Relaxed structures from a DFT study of interstitial F at the coincidence interface of Al-terminated θ-CuAl2(001) with TiN(001)

They can include metastable forms and reference structures, such as a clean host or a free molecule. Learned potentials proposed many of the starting structures, and made any amorphous part.

A periodic cell (Al48Cu24FN32Ti32), relaxed in r2SCAN with the first 28 atoms held:
137
Lattice="6.0007 6.0007 0 -6.0007 6.0007 0 0 0 23.5933" pbc="T T T"
N 0.002 0.001 19.098
Ti 1.493 1.511 19.114
N -2.999 3.001 19.098
N 0.002 3.002 19.076
N 3.002 3.002 19.098
Ti -4.49 4.511 19.114
Ti -1.49 4.492 19.114
Ti 1.511 4.511 19.114
N -2.999 6.002 19.076
N 0.002 6.002 19.098
N 3.002 6.002 19.076
Ti -1.508 7.493 19.114
Ti 1.493 7.511 19.114
Ti 4.493 7.493 19.114
N 0.002 9.002 19.076
Ti -1.49 10.494 19.114
Cu 0.002 0.001 21.013
Cu -2.999 3.001 21.013
Cu 3.002 3.002 21.013
Cu 0.002 6.002 21.013
Al 0.997 2.007 22.212
Al -0.994 3.996 22.212
Al -3.994 5.007 22.212
Al 2.007 5.007 22.212
Al -2.004 6.997 22.212
Al 3.997 6.997 22.212
Al 0.997 8.007 22.212
Al -0.994 9.998 22.212
Al -0.952 2.045 1.003
Al 0.951 3.954 1.002
Al -2.045 5.046 1.003
Al 3.956 5.046 0.997
Al -3.957 6.963 1.004
Al 2.046 6.96 0.998
Al -0.954 8.044 1.004
Al 0.952 9.957 1.002
Cu -3.001 3 2.203
Cu 2.999 3.004 2.202
Cu 0.002 6 2.203
Cu 5.998 6.001 2.203
Al 0.958 2.039 3.388
Al -0.962 3.963 3.391
Al -3.962 5.04 3.391
Al 2.036 5.037 3.387
Al -2.044 6.962 3.388
Al 3.959 6.963 3.384
Al 0.962 8.036 3.384
Al -0.968 9.969 3.388
Cu 2.994 3.013 4.598
Cu 0.01 5.998 4.599
Cu 5.984 6.005 4.599
Cu 3 8.986 4.598
Al -0.964 2.04 5.806
Al 0.955 3.962 5.803
Al -2.04 5.035 5.754
Al 3.954 5.04 5.809
Al -3.966 6.963 5.753
Al 2.039 6.958 5.811
Al -0.961 8.046 5.751
Al 0.952 9.959 5.75
Cu 0.006 0.012 7.033
Cu -2.994 3.012 7.033
Cu 2.985 2.99 7.032
Cu -0.017 5.991 7.033
Al 0.912 2.082 8.137
Al -0.923 3.92 8.142
Al 2.045 5.05 8.146
Al 3.941 6.946 8.145
Al 0.959 8.035 8.148
Al -0.97 9.965 8.149
Al -4.235 4.77 8.205
Al -1.783 7.224 8.202
F -3.011 5.999 8.574
Cu 2.99 3.014 9.579
Cu 0.008 5.998 9.579
Cu 5.972 5.995 9.58
Cu 2.99 8.978 9.579
Al -1.471 1.537 10.785
Al 1.49 1.496 10.786
Al -1.531 4.519 10.786
Al 1.453 4.461 10.786
Al 4.416 4.572 10.793
Al 1.553 7.436 10.796
Al -1.425 7.582 10.811
Al 1.408 10.415 10.812
N 1.494 1.498 12.75
N -1.507 4.5 12.75
N 1.494 4.5 12.754
N 4.491 4.503 12.762
Ti -3.008 6 12.85
N -1.507 7.502 12.755
N 1.496 7.497 12.764
N 4.493 7.5 12.754
N 1.492 10.501 12.755
Ti -0.009 3 12.855
Ti 2.993 3.003 12.861
Ti -0.002 5.998 12.861
Ti 2.994 6 12.867
Ti 5.99 6.002 12.862
Ti -0.008 9.001 12.86
Ti 2.997 8.996 12.861
Ti 1.496 1.498 14.881
N -0.004 3 14.902
N 2.997 3 14.902
Ti -1.507 4.502 14.88
Ti 1.494 4.5 14.884
Ti 4.495 4.5 14.886
N -3.005 6 14.894
N -0.004 6.001 14.903
N 2.996 6 14.907
N 5.997 6 14.903
Ti -1.504 7.501 14.88
Ti 1.495 7.5 14.886
Ti 4.496 7.503 14.884
N -0.004 9 14.906
N 2.996 9.001 14.902
Ti 1.495 10.5 14.88
Ti -0.001 0.001 17.008
N 1.497 1.503 17.041
Ti -3.001 3 17.009
Ti 0 3 17.007
Ti 2.998 3 17.009
N -4.5 4.502 17.041
N -1.5 4.5 17.041
N 1.5 4.502 17.042
Ti -3 6.001 17.004
Ti -0.001 6 17.009
Ti 3 6 17.006
N -1.503 7.499 17.042
N 1.497 7.504 17.043
N 4.498 7.5 17.043
Ti 0 9.001 17.008
N -1.5 10.5 17.043
Cu 0.001 0.002 23.408
Cu -3 3.003 23.409
Cu 3 3.002 23.408
Cu 0 6.002 23.408

A periodic cell (Al48Cu24FN32Ti32), relaxed in r2SCAN with the first 28 atoms held:
137
Lattice="6.0007 6.0007 0 -6.0007 6.0007 0 0 0 23.5933" pbc="T T T"
N 0.002 0.001 19.098
Ti 1.493 1.511 19.114
N -2.999 3.001 19.098
N 0.002 3.002 19.076
N 3.002 3.002 19.098
Ti -4.49 4.511 19.114
Ti -1.49 4.492 19.114
Ti 1.511 4.511 19.114
N -2.999 6.002 19.076
N 0.002 6.002 19.098
N 3.002 6.002 19.076
Ti -1.508 7.493 19.114
Ti 1.493 7.511 19.114
Ti 4.493 7.493 19.114
N 0.002 9.002 19.076
Ti -1.49 10.494 19.114
Cu 0.002 0.001 21.013
Cu -2.999 3.001 21.013
Cu 3.002 3.002 21.013
Cu 0.002 6.002 21.013
Al 0.997 2.007 22.212
Al -0.994 3.996 22.212
Al -3.994 5.007 22.212
Al 2.007 5.007 22.212
Al -2.004 6.997 22.212
Al 3.997 6.997 22.212
Al 0.997 8.007 22.212
Al -0.994 9.998 22.212
Al -0.958 2.045 1.02
Al 0.951 3.962 1.02
Al -2.044 5.044 1.018
Al 3.955 5.047 1.021
Al -3.962 6.968 1.023
Al 2.04 6.966 1.021
Al -0.958 8.047 1.023
Al 0.954 9.961 1.02
Cu -3.005 3.004 2.232
Cu 2.995 3.009 2.232
Cu -0.004 6.005 2.232
Cu 5.995 6.005 2.233
Al 0.958 2.041 3.422
Al -0.971 3.973 3.423
Al -3.971 5.042 3.418
Al 2.028 5.04 3.423
Al -2.046 6.973 3.415
Al 3.957 6.972 3.418
Al 0.954 8.043 3.418
Al -0.97 9.972 3.424
Cu 2.992 3.007 4.64
Cu -0.009 6.011 4.639
Cu 5.99 6.007 4.64
Cu 2.989 9.006 4.638
Al -0.966 2.05 5.836
Al 0.947 3.966 5.834
Al 3.95 5.044 5.835
Al -2.066 5.06 5.82
Al -3.966 6.966 5.836
Al 2.029 6.97 5.838
Al -0.968 8.051 5.837
Al 0.947 9.968 5.837
Cu 2.996 3.013 7.063
Cu -0.007 6.017 7.063
Cu 5.984 6.003 7.063
Cu 2.981 9.003 7.063
Al -0.966 3.964 8.118
Al 0.95 2.046 8.179
Al -3.958 5.056 8.191
Al 2.045 5.064 8.177
Al 3.926 6.947 8.174
Al -2.064 6.951 8.19
Al 0.941 8.055 8.203
Al -0.949 9.947 8.195
Cu -2.986 2.996 9.575
Cu 2.985 3.021 9.557
Cu -0.007 5.978 9.575
Cu 5.969 6.007 9.557
Al -1.065 7.936 10.592
Al 1.056 10.055 10.591
Al -1.428 1.542 10.81
Al -1.295 4.286 10.754
Al 1.448 4.418 10.809
Al 4.288 4.703 10.759
Al 1.713 7.279 10.751
Al -4.467 7.457 10.753
F -3.161 6.154 10.886
N -1.494 7.51 12.646
N 1.483 10.487 12.645
N -1.515 4.509 12.684
N 4.486 4.508 12.739
N -4.498 7.492 12.71
N 1.507 7.487 12.736
N -1.497 1.496 12.766
N 1.498 4.49 12.765
Ti -0.05 6.041 12.82
Ti -2.958 8.958 12.842
Ti 2.953 9.045 12.82
Ti 0.036 11.952 12.84
Ti -0.003 2.995 12.872
Ti -2.992 5.987 12.896
Ti 2.995 6 12.873
Ti -0.002 8.995 12.883
Ti 1.474 1.519 14.875
N -0.002 2.998 14.909
Ti -1.482 4.477 14.86
Ti 1.498 4.497 14.87
Ti 4.476 4.521 14.87
N -3.001 5.997 14.896
N 0 5.999 14.886
N 2.998 5.998 14.912
Ti -1.49 7.511 14.864
Ti 1.52 7.477 14.87
Ti 4.499 7.498 14.87
N -3.001 8.999 14.896
N -0.001 8.998 14.915
N 2.999 8.998 14.887
Ti 1.487 10.487 14.866
N -0.001 11.998 14.895
N 1.498 1.502 17.036
Ti -3.009 3.012 17.007
Ti 0 3.001 16.997
N -4.498 4.502 17.035
N -1.5 4.499 17.032
N 1.501 4.502 17.036
Ti -5.988 5.991 17.006
Ti -3 6.001 16.983
Ti -0.012 6.008 17.006
Ti 3 6.001 17.002
N -1.502 7.498 17.035
N 1.497 7.503 17.036
N 4.499 7.5 17.037
Ti -2.992 8.988 17.004
Ti 0.003 8.999 16.998
N -1.499 10.499 17.039
Cu -0.001 0.004 23.423
Cu -3.002 3.004 23.422
Cu 2.999 3.005 23.423
Cu 0 6.005 23.423

A periodic cell (Al48Cu24FN32Ti32), relaxed in r2SCAN with the first 28 atoms held:
137
Lattice="6.0007 6.0007 0 -6.0007 6.0007 0 0 0 23.5933" pbc="T T T"
N 0.002 0.001 19.098
Ti 1.493 1.511 19.114
N -2.999 3.001 19.098
N 0.002 3.002 19.076
N 3.002 3.002 19.098
Ti -4.49 4.511 19.114
Ti -1.49 4.492 19.114
Ti 1.511 4.511 19.114
N -2.999 6.002 19.076
N 0.002 6.002 19.098
N 3.002 6.002 19.076
Ti -1.508 7.493 19.114
Ti 1.493 7.511 19.114
Ti 4.493 7.493 19.114
N 0.002 9.002 19.076
Ti -1.49 10.494 19.114
Cu 0.002 0.001 21.013
Cu -2.999 3.001 21.013
Cu 3.002 3.002 21.013
Cu 0.002 6.002 21.013
Al 0.997 2.007 22.212
Al -0.994 3.996 22.212
Al -3.994 5.007 22.212
Al 2.007 5.007 22.212
Al -2.004 6.997 22.212
Al 3.997 6.997 22.212
Al 0.997 8.007 22.212
Al -0.994 9.998 22.212
Al -0.961 2.037 1.025
Al 0.953 3.958 1.022
Al -2.048 5.041 1.019
Al 3.955 5.04 1.02
Al -3.96 6.958 1.019
Al 2.041 6.959 1.021
Al -0.96 8.04 1.024
Al 0.954 9.958 1.02
Cu 2.995 2.998 2.233
Cu -0.005 5.998 2.231
Cu 5.995 5.994 2.233
Cu 2.994 8.999 2.233
Al 0.954 2.029 3.417
Al -0.972 3.962 3.419
Al -3.97 5.033 3.426
Al 2.028 5.03 3.426
Al -2.049 6.955 3.42
Al 3.956 6.96 3.42
Al 0.957 8.028 3.418
Al -0.973 9.963 3.42
Cu 2.99 2.99 4.639
Cu -0.012 5.996 4.638
Cu 5.991 5.993 4.641
Cu 2.988 8.993 4.64
Al -0.968 2.035 5.837
Al 0.932 3.94 5.819
Al -2.051 5.031 5.837
Al 3.947 5.031 5.833
Al -3.97 6.951 5.838
Al 2.031 6.951 5.834
Al -0.975 8.03 5.84
Al 0.946 9.953 5.836
Cu -0.021 5.998 7.064
Cu -3.008 8.984 7.063
Cu 2.982 8.997 7.063
Cu -0.007 11.987 7.063
Al 2.03 5.035 8.119
Al 0.941 2.042 8.192
Al -0.96 3.946 8.192
Al -3.95 5.053 8.195
Al -2.064 6.942 8.204
Al 3.943 6.947 8.178
Al 0.928 8.048 8.175
Al -0.954 9.933 8.174
Cu 2.993 3.018 9.575
Cu 0.012 5.999 9.575
Cu 2.969 8.99 9.557
Cu -0.016 11.975 9.557
Al -1.94 4.937 10.597
Al -4.066 7.062 10.594
Al -1.463 1.543 10.751
Al 4.447 4.577 10.806
Al 1.702 4.708 10.754
Al 1.566 7.457 10.807
Al -1.289 7.716 10.752
Al 1.291 10.296 10.759
F -0.157 2.846 10.886
N -1.518 4.512 12.645
N -4.494 7.488 12.646
N -1.498 1.507 12.708
N 1.483 4.488 12.682
N -1.494 7.511 12.735
N 1.487 10.492 12.739
Ti 0.035 0.034 12.841
Ti -2.968 3.039 12.841
Ti 2.954 2.965 12.822
N 4.498 4.508 12.765
Ti -0.04 5.957 12.823
N 1.503 7.502 12.765
Ti 0.008 3.007 12.898
Ti -3.004 6.003 12.883
Ti 2.999 6.003 12.872
Ti -0.006 9 12.873
N -0.001 0.001 14.896
N -3.002 3.001 14.896
N -0.001 3.001 14.898
N 3.001 3.001 14.887
Ti -1.516 4.514 14.868
Ti 1.514 4.518 14.86
Ti 4.5 4.501 14.871
N -3.001 6.001 14.915
N -0.001 6.002 14.888
N 2.998 6 14.908
Ti -4.49 7.488 14.868
Ti -1.485 7.518 14.869
Ti 1.497 7.503 14.869
Ti 4.48 7.484 14.876
N -0.002 9.001 14.912
Ti 1.482 10.485 14.871
Ti 0.004 0.01 17.007
N 1.498 1.503 17.036
Ti -2.99 3.005 17.006
Ti 0.001 3 16.982
Ti 2.991 2.996 17.005
N -4.498 4.504 17.038
N -1.499 4.5 17.035
N 1.501 4.502 17.033
N 4.5 4.499 17.037
Ti -3 6.002 16.997
Ti -0.005 5.991 17.004
Ti 3.001 5.999 16.997
N -1.503 7.499 17.036
N 1.497 7.503 17.038
N 4.499 7.5 17.036
Ti 0 9.002 17.003
Cu -0.001 0.001 23.423
Cu -3.002 3.001 23.423
Cu 2.999 3.001 23.424
Cu -0.002 6.002 23.422

A slab (Al48Cu24FN32Ti32), relaxed in r2SCAN with the first 28 atoms held:
137
Lattice="6.0007 6.0007 0 -6.0007 6.0007 0 0 0 34.26" pbc="T T F"
N 0.001 3.001 12.831
N -2.999 6.002 12.831
N 3.002 6.001 12.831
N 0.001 9.002 12.831
N 0.001 0.001 12.852
Ti 1.492 1.51 12.868
N -2.999 3.001 12.852
N 3.002 3.001 12.852
Ti -4.491 4.51 12.868
Ti -1.49 4.492 12.868
Ti 1.51 4.51 12.868
N 0.001 6.001 12.852
Ti -1.508 7.493 12.868
Ti 1.492 7.511 12.868
Ti 4.493 7.492 12.868
Ti -1.49 10.493 12.868
Cu 0.001 0.001 14.768
Cu -2.999 3.001 14.768
Cu 3.002 3.001 14.768
Cu 0.001 6.001 14.768
Al 0.996 2.006 15.966
Al -0.994 3.996 15.966
Al -3.994 5.006 15.966
Al 2.007 5.006 15.966
Al -2.004 6.997 15.966
Al 3.997 6.996 15.966
Al 0.996 8.007 15.966
Al -0.994 9.997 15.966
N -1.499 1.501 6.492
N 1.501 1.501 6.494
N -4.499 4.501 6.492
N -1.499 4.501 6.494
N 1.502 4.501 6.492
N 4.502 4.501 6.494
N -1.499 7.502 6.492
N 1.501 7.502 6.494
Ti 0.001 0.001 6.655
Ti -2.999 3.001 6.655
Ti 0.001 3.001 6.654
Ti 3.002 3.001 6.655
Ti -2.999 6.001 6.654
Ti 0.001 6.001 6.655
Ti 3.002 6.001 6.654
Ti 0.001 9.002 6.654
N 0.001 0.001 8.643
N -2.999 3.001 8.643
N 0.001 3.001 8.63
N 3.002 3.001 8.643
N -2.999 6.001 8.631
N 0.001 6.002 8.643
N 3.002 6.001 8.63
N 0.001 9.002 8.63
Ti -1.499 1.5 8.662
Ti 1.501 1.501 8.662
Ti -4.499 4.502 8.662
Ti -1.499 4.501 8.662
Ti 1.501 4.502 8.662
Ti -1.499 7.5 8.662
Ti 1.501 7.502 8.662
Ti -1.498 10.501 8.662
Ti 0.001 3.001 10.745
Ti -2.999 6.002 10.745
Ti 3.002 6.001 10.745
Ti 0.001 9.002 10.745
Ti 0.001 0.001 10.752
N 1.5 1.502 10.803
Ti -2.999 3 10.752
Ti 3.001 3.002 10.752
N -4.498 4.503 10.803
N -1.498 4.5 10.802
N 1.503 4.503 10.803
Ti 0.002 6.001 10.752
N -1.501 7.5 10.803
N 1.5 7.503 10.802
N 4.5 7.5 10.802
N -1.497 10.5 10.802
Cu 0.002 0.001 17.174
Cu -2.999 3.001 17.172
Cu 3.002 3.001 17.173
Cu 0.002 6.001 17.174
Al -0.951 2.046 18.353
Al 0.954 3.956 18.353
Al -2.042 5.042 18.353
Al 3.957 5.045 18.352
Al -3.956 6.961 18.354
Al 2.047 6.958 18.351
Al -0.952 8.047 18.357
Al 0.955 9.957 18.358
Cu 0 0.001 19.57
Cu -2.998 3 19.568
Cu 3.001 3.003 19.569
Cu 0.003 6.001 19.569
Al 0.961 2.041 20.743
Al -0.958 3.961 20.741
Al -3.959 5.04 20.738
Al 2.043 5.041 20.736
Al -2.039 6.963 20.737
Al 3.961 6.962 20.737
Al 0.962 8.042 20.743
Al -0.959 9.962 20.745
Cu 0 0.001 21.958
Cu -3 3 21.956
Cu 3.003 3.003 21.957
Cu 0.004 6.002 21.956
Al -0.966 2.035 23.138
Al 0.969 3.967 23.137
Al 3.962 5.04 23.144
Al -2.048 5.051 23.134
Al -3.951 6.954 23.137
Al 2.044 6.962 23.141
Al -0.961 8.042 23.141
Al 0.964 9.964 23.143
Cu -3.002 3.005 24.359
Cu -5.995 5.997 24.362
Cu -0.002 6.007 24.356
Cu -2.995 8.999 24.362
Al -0.932 3.937 25.448
Al 0.936 2.067 25.455
Al -3.933 5.064 25.523
Al 2.057 5.056 25.512
Al -2.063 6.938 25.521
Al 3.947 6.949 25.514
Al 0.955 8.048 25.506
Al -0.953 9.959 25.512
Cu -3.001 3.01 26.825
Cu -5.99 6.001 26.831
Cu -0.008 6.005 26.821
Cu -2.996 8.992 26.83
Al -0.917 2.085 27.741
Al 0.925 3.926 27.742
Al -1.963 4.966 27.729
Al 3.916 5.087 27.748
Al 2.078 6.924 27.749
Al -4.011 7.016 27.719
Al -0.888 8.109 27.713
Al 0.894 9.893 27.715
F -2.989 5.993 28.884

A slab (Al48Cu24FN32Ti32), relaxed in r2SCAN with the first 28 atoms held:
137
Lattice="6.0007 6.0007 0 -6.0007 6.0007 0 0 0 34.26" pbc="T T F"
N 0.001 3.001 12.831
N -2.999 6.002 12.831
N 3.002 6.001 12.831
N 0.001 9.002 12.831
N 0.001 0.001 12.852
Ti 1.492 1.51 12.868
N -2.999 3.001 12.852
N 3.002 3.001 12.852
Ti -4.491 4.51 12.868
Ti -1.49 4.492 12.868
Ti 1.51 4.51 12.868
N 0.001 6.001 12.852
Ti -1.508 7.493 12.868
Ti 1.492 7.511 12.868
Ti 4.493 7.492 12.868
Ti -1.49 10.493 12.868
Cu 0.001 0.001 14.768
Cu -2.999 3.001 14.768
Cu 3.002 3.001 14.768
Cu 0.001 6.001 14.768
Al 0.996 2.006 15.966
Al -0.994 3.996 15.966
Al -3.994 5.006 15.966
Al 2.007 5.006 15.966
Al -2.004 6.997 15.966
Al 3.997 6.996 15.966
Al 0.996 8.007 15.966
Al -0.994 9.997 15.966
N -1.499 1.501 6.492
N 1.501 1.501 6.493
N -4.499 4.501 6.492
N -1.499 4.501 6.494
N 1.502 4.501 6.492
N 4.502 4.501 6.493
N -1.499 7.502 6.492
N 1.501 7.502 6.494
Ti 0.001 0.001 6.655
Ti -2.999 3.001 6.655
Ti 0.001 3.001 6.654
Ti 3.002 3.001 6.655
Ti -2.999 6.001 6.654
Ti 0.001 6.002 6.655
Ti 3.002 6.001 6.654
Ti 0.001 9.002 6.654
N 0.001 0.001 8.642
N -2.999 3.001 8.643
N 0.001 3.001 8.63
N 3.002 3.001 8.642
N -2.999 6.001 8.63
N 0.001 6.001 8.643
N 3.002 6.001 8.63
N 0.001 9.002 8.63
Ti -1.499 1.5 8.662
Ti 1.501 1.502 8.662
Ti -4.499 4.502 8.662
Ti -1.499 4.5 8.662
Ti 1.502 4.502 8.662
Ti 4.502 4.501 8.662
Ti -1.499 7.501 8.662
Ti 1.501 7.502 8.662
Ti 0.001 3.001 10.744
Ti -2.999 6.002 10.745
Ti 3.002 6.001 10.745
Ti 0.001 9.002 10.744
Ti 0.001 0.001 10.752
N 1.5 1.502 10.802
Ti -2.999 3.001 10.751
Ti 3.002 3.001 10.752
N -4.498 4.503 10.803
N -1.497 4.5 10.803
N 1.503 4.503 10.803
Ti 0.001 6.001 10.751
N -1.501 7.5 10.803
N 1.5 7.503 10.803
N 4.5 7.5 10.803
N -1.497 10.5 10.802
Cu 0.001 0 17.171
Cu -2.998 3.001 17.175
Cu 3.002 3.002 17.171
Cu 0.001 6.001 17.176
Al -3.953 6.958 18.347
Al -0.952 2.047 18.353
Al 0.953 3.956 18.354
Al -2.043 5.044 18.358
Al 3.957 5.045 18.35
Al 2.045 6.96 18.356
Al -0.95 8.045 18.354
Al 0.956 9.956 18.353
Cu -2.998 3.001 19.573
Cu -5.998 6.001 19.56
Cu 0.002 6.001 19.574
Cu -2.999 9.001 19.56
Al 0.959 2.043 20.73
Al -3.96 5.039 20.739
Al 2.038 5.039 20.739
Al -2.036 6.964 20.74
Al 3.964 6.966 20.738
Al 0.961 8.041 20.746
Al -0.962 9.966 20.737
Al -0.963 3.966 20.754
Cu 0.003 0.004 21.937
Cu 2.999 3 21.938
Cu 0.001 6.005 21.965
Cu 2.998 9.001 21.964
Al -0.967 2.044 23.147
Al 0.959 3.968 23.147
Al 3.958 5.045 23.134
Al -3.956 6.959 23.132
Al -0.958 8.047 23.148
Al 0.957 9.96 23.146
Al -2.034 5.036 23.161
Al 2.032 6.97 23.167
Cu -0.003 0.005 24.325
Cu 2.996 3.005 24.328
Cu -0.004 6.013 24.374
Cu 2.988 9.006 24.374
Al 0.931 2.069 25.486
Al -0.965 3.965 25.54
Al -3.958 5.062 25.503
Al 2.046 5.073 25.504
Al -2.061 6.963 25.506
Al 3.927 6.954 25.499
Al -0.945 9.948 25.502
Al 0.979 8.021 25.612
Cu 2.986 3.021 26.779
Cu 0.001 6.015 26.845
Cu 5.983 6.013 26.773
Cu 2.986 8.998 26.845
Al 3.83 5.176 27.691
Al -0.956 8.117 27.747
Al 0.887 9.958 27.746
Al -0.929 2.071 27.757
Al 0.919 3.925 27.756
Al -2.122 5.122 27.754
Al -3.97 6.969 27.754
Al 1.964 7.035 28.138
F 1.674 7.315 29.765

A slab (Al48Cu24FN32Ti32), relaxed in r2SCAN with the first 28 atoms held:
137
Lattice="6.0007 6.0007 0 -6.0007 6.0007 0 0 0 34.26" pbc="T T F"
N 0.001 3.001 12.831
N -2.999 6.002 12.831
N 3.002 6.001 12.831
N 0.001 9.002 12.831
N 0.001 0.001 12.852
Ti 1.492 1.51 12.868
N -2.999 3.001 12.852
N 3.002 3.001 12.852
Ti -4.491 4.51 12.868
Ti -1.49 4.492 12.868
Ti 1.51 4.51 12.868
N 0.001 6.001 12.852
Ti -1.508 7.493 12.868
Ti 1.492 7.511 12.868
Ti 4.493 7.492 12.868
Ti -1.49 10.493 12.868
Cu 0.001 0.001 14.768
Cu -2.999 3.001 14.768
Cu 3.002 3.001 14.768
Cu 0.001 6.001 14.768
Al 0.996 2.006 15.966
Al -0.994 3.996 15.966
Al -3.994 5.006 15.966
Al 2.007 5.006 15.966
Al -2.004 6.997 15.966
Al 3.997 6.996 15.966
Al 0.996 8.007 15.966
Al -0.994 9.997 15.966
F -3 6.002 4.523
Ti -3 6.002 6.338
N -1.498 1.502 6.499
N 1.491 1.51 6.529
N -1.489 4.492 6.529
N 1.5 4.5 6.499
N -1.489 7.511 6.529
N 1.5 7.503 6.5
N -1.498 10.501 6.5
N 1.491 10.493 6.53
Ti -2.999 3.004 6.653
Ti 0.001 3.001 6.658
Ti -5.997 6.002 6.654
Ti -0.002 6.001 6.654
Ti 3.001 6.002 6.651
Ti -3 8.999 6.653
Ti 0.001 9.002 6.659
N 0.002 0.001 8.64
N -2.999 3.003 8.64
N 0.001 3.001 8.626
N -2.999 6.002 8.597
N 0.001 6.001 8.64
N 3.001 6.002 8.628
N -3 9 8.64
N 0.001 9.002 8.627
Ti -1.498 1.505 8.658
Ti -4.47 4.53 8.66
Ti -1.528 4.528 8.66
Ti 1.5 4.498 8.659
Ti -4.471 7.475 8.66
Ti -1.529 7.473 8.66
Ti 1.499 7.507 8.659
Ti -1.497 10.497 8.659
Ti 0.001 0.002 10.746
Ti -2.998 3.001 10.746
Ti 0.001 3.001 10.747
Ti 3.001 3.001 10.746
Ti 0.001 6 10.746
Ti 3.001 6.001 10.743
Ti 0.001 9.002 10.746
N -1.5 1.499 10.803
N 1.501 1.501 10.801
N -4.497 4.505 10.802
N -1.498 4.501 10.801
N 1.503 4.503 10.803
Ti -2.999 6.002 10.771
N -1.502 7.498 10.802
N 1.499 7.503 10.802
N -1.497 10.5 10.802
Cu -2.999 3.001 17.173
Cu 3.002 3.001 17.173
Cu -5.999 6.001 17.173
Cu 0.002 6.001 17.173
Al -0.951 2.045 18.352
Al 0.954 3.955 18.352
Al -2.044 5.044 18.352
Al 3.956 5.044 18.351
Al -3.953 6.957 18.352
Al 2.048 6.957 18.351
Al -0.951 8.046 18.353
Al 0.954 9.956 18.352
Cu -2.999 3 19.567
Cu -5.999 6 19.568
Cu 0.002 6 19.568
Cu -2.999 9.001 19.567
Al 0.962 2.038 20.74
Al -0.959 3.961 20.74
Al -3.96 5.038 20.737
Al 2.041 5.039 20.738
Al -2.038 6.962 20.737
Al 3.963 6.962 20.737
Al 0.963 8.039 20.74
Al -0.96 9.962 20.74
Cu -2.999 3 21.952
Cu -5.999 6 21.953
Cu 0.002 6 21.952
Cu -2.999 9 21.952
Al -0.959 2.039 23.143
Al 0.962 3.959 23.143
Al -2.038 5.039 23.142
Al 3.963 5.039 23.143
Al -3.96 6.96 23.143
Al 2.041 6.96 23.142
Al -0.959 8.04 23.143
Al 0.962 9.96 23.143
Cu -2.999 2.999 24.351
Cu -5.999 5.999 24.351
Cu 0.002 6 24.351
Cu -2.999 9 24.351
Al 0.949 2.05 25.511
Al -0.946 3.949 25.511
Al -3.946 5.051 25.509
Al 2.055 5.051 25.509
Al -2.052 6.948 25.509
Al 3.949 6.948 25.509
Al 0.949 8.05 25.511
Al -0.947 9.949 25.511
Cu -2.999 2.999 26.812
Cu -5.999 5.999 26.813
Cu 0.002 5.999 26.812
Cu -2.999 8.999 26.813
Al -0.918 2.08 27.746
Al 0.921 3.918 27.746
Al -2.078 5.079 27.749
Al 3.922 5.08 27.749
Al -3.918 6.918 27.748
Al 2.081 6.92 27.748
Al -0.918 8.08 27.746
Al 0.921 9.919 27.746
